Tetragonal Fr2SnCl4 from first principles

This crystal was built from Fr2PbCl4 (I4/mmm; itself a constructed crystal) by replacing Pb by Sn.

The geometry is from HSE06 (our DFT code, 480 eV cutoff) under symmetry constraints. Values from r2SCAN (our DFT code), r2SCAN+SOC (our DFT code) and BLYP+SOC (our DFT code) follow a separate relaxation.

Computing times, on virtual CPUs of a shared Intel Xeon server
Method | k-points | One run
HSE06 (our DFT code) | 4×4×4 | 1.9 min on 2 CPUs
r2SCAN (our DFT code) | 4×4×4 | 51 s on 1 CPU
BLYP+SOC (our DFT code) | 4×4×4 | 49 s on 2 CPUs
r2SCAN+SOC (our DFT code) | 4×4×4 | 1.7 min on 1 CPU
rMS-RPBEl (VASP) | 4×4×4 | not given
HISS (our DFT code) | 3×3×3 | 69 s on 2 CPUs
One run is the wall time to compute the 7-atom cell from scratch, at fixed geometry with those k-points, plus any analysis of its bands, orbitals and charges, which differs between methods. Semilocal runs correct the energies, forces and stresses of HISS (our DFT code) for a coarse k-mesh, and a single run's time leaves them out.

data_Fr2SnCl4
_symmetry_space_group_name_H-M 'I4/mmm'
_symmetry_Int_Tables_number 139
_cell_length_a 5.618
_cell_length_b 5.618
_cell_length_c 17.73
_cell_angle_alpha 90
_cell_angle_beta 90
_cell_angle_gamma 90
loop_
_atom_site_label
_atom_site_fract_x
_atom_site_fract_y
_atom_site_fract_z
Cl1 0 0.5 0
Cl2 0 0 0.1592
Sn1 0 0 0
Fr1 0 0 0.3581

Sn has 6 Cl at 2.81 to 2.82 Å.

Property | Method and value
Band gap (eV) | HSE06 gives 2.25, r2SCAN gives 1.77, r2SCAN+SOC gives 1.59, BLYP+SOC gives 1.81
Formation energy (eV/atom) | HSE06 gives −1.636, r2SCAN gives −1.780, r2SCAN+SOC gives −1.774, BLYP+SOC gives −1.618
Volume per atom (Å³) | HSE06 gives 39.97, r2SCAN gives 39.27, r2SCAN+SOC gives 39.23, BLYP+SOC gives 43.38
Harmonic-mean electron mass (m_e) | r2SCAN gives 0.277, r2SCAN+SOC gives 0.259
Harmonic-mean hole mass (m_e) | r2SCAN gives 0.23, r2SCAN+SOC gives 0.22
Highest TO phonon at Γ (cm⁻¹) | HSE06 gives 183, r2SCAN gives 186, BLYP+SOC gives 166

In HSE06 the gap is direct.

At 0 K, HSE06 finds it unstable, with imaginary vibration at the zone centre (down to 84i cm⁻¹).